Relaxed surfaces of Y2Ca9O12 (C2/m)

Miller indices refer to the conventional cell with roughly a = 11.8 Å, b = 6.8 Å, c = 16.6 Å, beta = 90.1°. A slab's termination, or an adsorbate's site, needn't be the most stable one. Unless it was free, the lattice is the bulk crystal's, which may come from another functional.

A (112) slab (54 Ca, 72 O and 12 Y atoms), relaxed in r2SCAN:
138
Lattice="6.8135 0 0 -0.0587 20.3539 0 0 0 27.75" pbc="T T F"
O 2.598 9.253 7.612
Ca 4.139 14.293 7.831
Ca 0.853 0.78 7.93
Ca 4.258 0.835 7.941
Ca 0.871 4.18 7.898
Ca 4.24 4.167 7.898
Ca 4.225 7.567 7.935
Y 4.213 10.843 7.945
Ca 0.872 11.035 7.895
O 2.674 16.271 7.95
Ca 0.788 17.601 7.875
O 2.527 19.455 7.94
O 5.866 19.454 7.945
O 2.553 2.47 7.961
O 5.965 2.462 7.951
O 2.559 5.844 7.965
O 5.956 5.803 7.967
Ca 0.928 7.695 8.003
O 5.938 9.237 7.976
O 2.714 12.424 7.995
O 5.756 12.48 7.962
O 5.714 16.292 7.952
Y 4.193 17.803 7.968
O 4.415 11.075 10.062
Y 5.954 5.832 10.243
O 4.393 7.381 10.248
O 0.675 11.123 10.248
Y 5.953 12.678 10.186
O 4.237 14.314 10.236
Ca 2.451 15.93 10.189
Ca 5.925 16.012 10.202
O 4.199 17.771 10.218
O 0.854 0.768 10.286
O 4.26 0.774 10.287
Ca 2.562 2.507 10.317
Ca 5.962 2.464 10.306
O 0.832 4.152 10.264
O 4.284 4.163 10.278
Ca 2.572 5.929 10.289
O 0.725 7.374 10.306
Ca 2.58 12.456 10.316
O 0.795 17.721 10.253
Ca 2.473 19.438 10.297
Ca 5.931 19.438 10.289
Ca 5.874 9.3 10.355
O 0.751 14.364 10.482
O 6.006 5.823 12.466
Ca 4.205 7.717 12.644
Ca 0.898 10.852 12.579
O 6.044 12.817 12.608
Ca 4.201 14.244 12.65
Ca 0.84 0.76 12.679
Ca 4.28 0.762 12.671
O 2.564 2.431 12.72
O 5.965 2.456 12.708
Ca 0.829 4.18 12.749
O 2.532 5.853 12.694
Y 0.841 7.516 12.681
O 6.105 9.061 12.681
O 2.364 12.813 12.693
Y 0.803 14.35 12.686
O 2.483 16.022 12.67
O 5.925 16.035 12.683
Ca 0.798 17.735 12.663
Ca 4.203 17.7 12.658
O 2.501 19.409 12.68
O 5.909 19.412 12.684
Ca 4.309 4.278 12.809
O 2.375 9.1 12.87
O 0.987 7.663 14.88
Ca 5.866 12.486 14.941
Ca 2.532 12.583 15.001
O 0.798 14.332 15.03
O 4.21 14.307 15.042
O 0.879 0.741 15.08
O 4.251 0.728 15.067
Y 2.559 2.413 15.064
Ca 5.975 2.52 15.1
O 4.131 3.946 15.142
O 0.997 3.95 15.057
O 4.071 7.702 15.069
Ca 5.97 9.046 15.107
Y 2.52 9.247 15.069
O 0.83 10.91 15.057
Ca 2.522 16.003 15.071
Ca 5.895 16.002 15.08
O 0.802 17.708 15.07
O 4.208 17.705 15.066
Ca 2.505 19.382 15.087
Ca 5.914 19.417 15.092
Ca 2.464 5.911 15.171
O 4.169 10.94 15.284
O 2.611 2.399 17.268
Ca 0.782 4.307 17.434
Ca 4.302 7.463 17.395
O 2.637 9.39 17.444
Ca 0.8 14.256 17.433
Ca 4.213 14.299 17.444
Ca 4.25 0.752 17.548
O 5.938 2.449 17.514
O 2.687 5.641 17.502
O 5.783 9.382 17.502
Ca 0.79 10.834 17.461
Y 4.222 10.931 17.507
O 2.529 12.611 17.486
O 5.891 12.6 17.472
O 2.508 15.995 17.464
O 5.916 15.989 17.463
Ca 0.831 17.679 17.453
Ca 4.186 17.679 17.461
O 5.917 19.346 17.532
O 2.508 19.396 17.497
Ca 0.911 0.833 17.561
Y 4.222 4.085 17.564
O 5.761 5.688 17.688
Ca 2.434 9.069 19.747
O 0.688 0.492 19.8
O 4.461 0.472 19.798
O 0.648 4.339 19.755
O 4.419 4.284 19.788
Y 5.962 5.92 19.805
O 4.237 7.526 19.774
Ca 5.95 9.196 19.815
O 0.803 10.92 19.785
O 4.219 10.96 19.783
O 0.808 14.293 19.789
O 4.211 14.301 19.799
Ca 5.917 15.928 19.809
Ca 2.509 15.983 19.82
O 0.776 17.663 19.81
O 4.251 17.663 19.805
Y 5.924 19.314 19.782
Ca 6.036 2.47 19.919
Ca 2.49 5.728 19.856
Ca 2.491 12.583 19.852
Ca 5.935 12.596 19.852
Ca 2.515 19.516 19.875
O 0.764 7.51 20.138

A (112) slab (54 Ca, 72 O and 12 Y atoms), relaxed in r2SCAN:
138
Lattice="6.8135 0 0 -0.0587 20.3539 0 0 0 27.7103" pbc="T T F"
O 1.129 1.111 7.493
Ca 5.96 16.215 7.843
Ca 6.076 2.183 7.938
Y 2.562 2.583 7.92
O 0.891 4.286 7.939
Ca 5.967 5.922 7.863
Ca 2.525 6.01 7.891
O 0.827 7.642 7.94
O 4.243 7.653 7.928
Ca 2.535 9.341 7.904
Ca 5.941 9.339 7.91
O 0.83 11.004 7.944
Ca 2.527 12.683 7.939
Ca 5.941 12.748 7.939
O 0.849 14.376 7.933
O 4.204 14.352 7.904
Y 2.52 16.045 7.858
O 4.093 17.521 7.939
O 0.991 17.575 7.898
Ca 2.336 19.595 7.854
O 4.088 1.075 7.969
O 4.191 4.353 7.976
O 4.235 11.002 7.954
O 2.563 16.066 10.009
Ca 4.298 0.736 10.186
O 2.666 2.745 10.173
O 5.811 2.713 10.244
Ca 0.818 4.18 10.25
Y 4.272 4.273 10.238
O 5.916 5.925 10.248
O 5.903 16.122 10.234
Y 4.216 17.793 10.191
Ca 0.771 17.951 10.201
O 2.64 19.336 10.197
O 2.576 5.942 10.265
Ca 0.834 7.638 10.276
Ca 4.242 7.672 10.271
O 2.533 9.319 10.28
O 5.946 9.316 10.276
Ca 0.845 11.021 10.272
Ca 4.223 11.014 10.269
O 2.533 12.705 10.282
O 5.94 12.689 10.298
Ca 4.214 14.439 10.312
Ca 0.855 14.524 10.362
O 5.76 19.371 10.44
O 4.348 17.936 12.43
Ca 2.496 2.407 12.532
O 4.259 0.82 12.648
Ca 5.969 2.484 12.57
O 0.835 4.221 12.635
O 4.24 4.238 12.581
Y 5.93 12.675 12.649
O 4.377 14.217 12.649
Y 5.894 19.49 12.639
Ca 2.527 5.916 12.661
Ca 5.957 5.921 12.667
O 0.834 7.611 12.676
O 4.239 7.616 12.675
Ca 2.539 9.343 12.701
Ca 5.939 9.299 12.692
O 0.81 10.987 12.672
O 4.26 11 12.689
Ca 2.548 12.783 12.674
O 0.695 14.197 12.693
Ca 5.806 16.181 12.733
O 0.634 17.955 12.663
Ca 2.524 19.303 12.66
O 0.796 0.854 12.855
O 5.979 12.658 14.855
Ca 4.228 0.729 15.036
O 2.516 2.513 15.021
O 5.966 2.526 15.038
Ca 0.836 4.213 15.018
Ca 4.236 4.17 15.009
O 2.537 5.896 15.035
O 5.941 5.902 15.035
Ca 0.819 7.591 15.044
Ca 4.248 7.597 15.05
O 6.083 15.912 15.047
Ca 0.911 17.686 14.977
O 6.021 19.67 15.018
Y 0.846 0.837 15.061
O 2.536 9.274 15.129
O 5.941 9.292 15.075
Ca 0.807 11.028 15.14
O 2.517 12.692 15.062
Y 0.823 14.376 15.071
Ca 4.193 14.564 15.05
O 2.34 19.649 15.061
Ca 4.28 11.106 15.179
O 2.369 15.93 15.28
O 0.957 14.496 17.27
Ca 5.862 19.343 17.348
O 0.836 0.824 17.412
O 4.243 0.808 17.428
Ca 2.553 2.498 17.442
Ca 5.93 2.491 17.438
O 0.83 4.197 17.434
O 4.242 4.194 17.431
Ca 2.533 5.841 17.44
Ca 5.942 5.874 17.435
O 4.199 7.571 17.445
Ca 2.503 19.428 17.398
O 0.859 7.588 17.462
Y 2.504 9.239 17.472
Ca 5.957 9.333 17.461
O 0.965 10.799 17.466
O 4.109 10.767 17.537
Ca 2.478 12.776 17.524
O 4.077 14.53 17.513
Ca 5.946 15.916 17.509
Y 2.501 16.073 17.519
O 0.814 17.744 17.477
O 4.154 17.801 17.701
O 2.585 9.159 19.735
O 2.687 12.437 19.741
Ca 0.834 0.765 19.771
Ca 4.248 0.829 19.771
O 2.54 2.51 19.756
O 5.946 2.509 19.766
Ca 0.835 4.173 19.8
Ca 4.24 4.172 19.806
O 2.532 5.859 19.782
O 5.949 5.87 19.77
Ca 4.25 7.503 19.819
Ca 0.808 7.59 19.848
O 5.884 9.226 19.772
Y 4.213 10.93 19.79
Ca 0.699 11.329 19.772
O 2.623 16.345 19.771
O 5.726 16.292 19.812
O 2.513 19.515 19.806
O 5.867 19.491 19.777
Ca 4.381 14.272 19.857
Ca 0.757 17.652 19.867
Y 4.197 17.822 19.852
O 5.646 12.401 20.217

A (10-1) slab (54 Ca, 72 O and 12 Y atoms), relaxed in r2SCAN with the first 46 atoms held:
138
Lattice="6.8031 0 0 0 20.3262 0 0 0 27.6273" pbc="T T F"
Y 0 1.715 12.536
O 1.411 3.417 12.518
O 5.392 3.417 12.518
Y 0 5.118 12.5
O 1.527 6.947 12.465
O 5.276 6.947 12.465
Y 0 8.535 12.493
O 1.68 10.183 12.499
O 5.123 10.183 12.499
Ca 0 11.903 12.523
Ca 3.402 11.858 12.528
O 1.699 13.58 12.518
O 5.104 13.58 12.518
Ca 0 15.257 12.512
Ca 3.402 15.301 12.508
O 1.68 16.976 12.537
O 5.123 16.976 12.537
Y 0 18.624 12.543
Ca 3.402 18.824 12.472
Ca 3.402 8.336 12.564
O 1.527 20.212 12.571
O 5.276 20.212 12.571
O 0 5.133 14.688
O 0 8.542 14.688
Ca 1.778 3.479 14.793
Ca 5.025 3.479 14.793
Ca 1.741 0.091 14.895
Ca 5.062 0.091 14.895
O 0 1.732 14.905
O 3.402 8.518 14.946
O 0 11.891 14.923
O 3.402 11.928 14.928
Ca 1.683 13.595 14.911
Ca 5.12 13.595 14.911
O 0 15.286 14.926
O 3.402 15.291 14.924
Ca 1.719 16.981 14.939
Ca 5.084 16.981 14.939
O 0 18.649 14.922
O 3.402 18.685 14.927
Ca 1.66 10.159 14.955
Ca 5.143 10.159 14.955
Ca 1.624 6.771 15.058
Ca 5.179 6.771 15.058
O 3.402 1.707 15.163
O 3.402 5.117 15.162
Y 3.402 1.707 7.67
Y 3.402 5.149 7.738
Ca 0 15.397 7.722
Y 3.402 18.676 7.713
O 1.905 3.577 7.761
O 4.898 3.577 7.761
Ca 0 4.832 7.775
O 1.732 6.815 7.757
O 5.071 6.815 7.757
Ca 0 8.418 7.758
Ca 3.402 8.5 7.759
O 1.699 10.186 7.777
O 5.105 10.186 7.777
Ca 3.402 11.81 7.755
Ca 0 11.856 7.752
O 1.732 13.547 7.776
O 5.071 13.547 7.776
Y 3.402 15.165 7.829
O 1.901 16.716 7.798
O 4.902 16.716 7.798
O 2.049 20.302 7.759
O 4.754 20.302 7.759
O 3.402 1.717 9.816
Ca 1.616 0.075 9.944
Ca 5.187 0.075 9.944
O 3.402 5.152 9.876
O 3.402 18.622 10.011
O 0 5.094 10.125
Ca 1.732 6.74 10.138
Ca 5.071 6.74 10.138
O 0 8.516 10.118
O 3.402 8.489 10.115
Ca 1.719 10.165 10.108
Ca 5.084 10.165 10.108
O 0 11.879 10.113
O 3.402 11.873 10.116
Ca 1.674 13.547 10.136
Ca 5.129 13.547 10.136
O 3.402 15.21 10.071
O 0 15.265 10.099
Ca 1.656 17.02 10.068
Ca 5.147 17.02 10.068
Ca 1.776 3.353 10.22
Ca 5.027 3.353 10.22
O 0 1.703 10.348
O 0 18.602 10.35
Ca 0 1.928 17.298
O 1.982 6.85 17.34
O 4.821 6.85 17.34
Y 3.402 8.499 17.329
O 1.87 10.368 17.303
O 4.933 10.368 17.303
Ca 0 11.808 17.325
Y 3.402 11.956 17.336
O 1.728 13.584 17.317
O 5.075 13.584 17.317
Ca 0 15.303 17.325
Ca 3.402 15.334 17.334
O 1.698 16.981 17.331
O 5.105 16.981 17.331
Ca 0 18.733 17.317
Ca 3.402 18.68 17.332
O 1.722 0.057 17.357
O 5.081 0.057 17.357
Y 3.402 1.721 17.377
O 1.872 3.314 17.399
O 4.931 3.314 17.399
Y 3.402 5.107 17.366
O 3.402 5.112 19.631
Ca 1.562 6.816 19.59
Ca 5.242 6.816 19.59
O 3.402 8.598 19.552
O 0 11.926 19.631
O 3.402 11.978 19.578
Ca 1.678 0.066 19.719
Ca 5.125 0.066 19.719
O 0 1.736 19.658
O 3.402 1.674 19.676
Ca 1.636 3.513 19.729
Ca 5.167 3.513 19.729
Ca 1.632 10.133 19.674
Ca 5.171 10.133 19.674
Ca 1.683 13.61 19.708
Ca 5.12 13.61 19.708
O 0 15.286 19.655
O 3.402 15.292 19.662
Ca 1.701 17.006 19.692
Ca 5.103 17.006 19.692
O 0 18.669 19.667
O 3.402 18.658 19.668
O 0 8.563 19.939
O 0 5.119 19.968

A (111) slab (36 Ca, 48 O and 8 Y atoms), relaxed in r2SCAN:
92
Lattice="6.8135 0 0 3.3584 17.6006 0 0 0 27.2713" pbc="T T F"
O 7.716 12.353 7.766
O 4.238 12.397 7.897
Y 2.554 11.11 8.064
Ca 5.984 11.087 8.072
O 4.237 9.405 8.658
O 7.709 9.44 8.702
Ca 4.111 16.373 9.049
Ca 2.557 7.9 9.116
Ca 5.975 7.928 9.112
Ca 7.639 13.653 9.548
O 4.261 6.272 9.595
O 7.663 6.271 9.583
O 5.743 15.09 9.557
O 9.509 14.957 9.675
Y 4.239 13.337 9.869
Ca 2.551 4.701 9.97
Ca 5.96 4.696 9.98
O 2.604 11.727 10.169
O 4.256 3.083 10.444
O 5.931 11.821 10.438
O 0.834 3.067 10.451
Ca 2.558 1.531 10.879
Ca 5.923 1.462 10.897
Ca 4.243 10.227 10.91
Ca 7.714 10.368 10.916
O 4.245 17.437 11.079
O 2.559 8.574 11.403
O 5.964 8.554 11.416
O 7.545 17.578 11.438
Y 5.984 15.772 11.695
Ca 4.244 6.948 11.803
Ca 7.681 6.962 11.803
Ca 9.414 15.451 11.939
O 4.483 14.204 11.988
O 7.479 14.319 12.214
O 2.55 5.316 12.255
O 5.96 5.316 12.264
Ca 0.845 3.705 12.711
Ca 4.252 3.742 12.705
Ca 5.941 12.598 12.709
O 2.562 2.084 13.143
O 5.937 2.063 13.132
O 4.388 10.676 13.241
O 7.551 10.678 13.335
Ca 0.833 0.357 13.637
Y 4.259 0.458 13.622
Y 5.955 9.216 13.65
Ca 2.567 9.317 13.635
O 6.02 16.597 13.936
O 9.183 16.599 14.031
O 4.276 7.611 14.139
O 7.652 7.59 14.128
Ca 5.962 5.933 14.566
Ca 2.555 5.969 14.561
Ca 7.63 14.678 14.562
O 0.85 4.358 15.016
O 4.253 4.358 15.007
O 6.093 12.956 15.057
Ca 4.157 11.824 15.332
O 9.089 13.071 15.283
Ca 2.532 2.712 15.468
Ca 5.969 2.726 15.469
Y 7.587 11.503 15.576
O 6.027 9.697 15.833
O 0.841 1.101 15.868
O 4.249 1.121 15.855
O 2.513 9.838 16.193
Ca 7.656 8.143 16.393
Ca 4.291 8.212 16.374
Ca 5.858 16.907 16.355
Ca 9.329 17.049 16.361
O 2.566 6.607 16.82
O 5.957 6.591 16.828
O 7.641 15.454 16.833
O 4.154 15.548 17.102
Ca 4.253 4.978 17.291
Ca 7.663 4.973 17.301
Y 9.333 13.938 17.402
O 4.062 12.318 17.597
O 2.55 3.403 17.688
O 5.953 3.403 17.676
O 7.829 12.185 17.715
Ca 5.933 13.622 17.723
Ca 4.238 1.746 18.16
Ca 0.843 1.775 18.156
Ca 2.647 10.902 18.223
O 2.504 0.235 18.569
O 5.976 0.269 18.614
Y 4.205 16.165 19.207
Ca 7.587 16.188 19.199
O 9.334 14.878 19.375
O 5.856 14.922 19.505
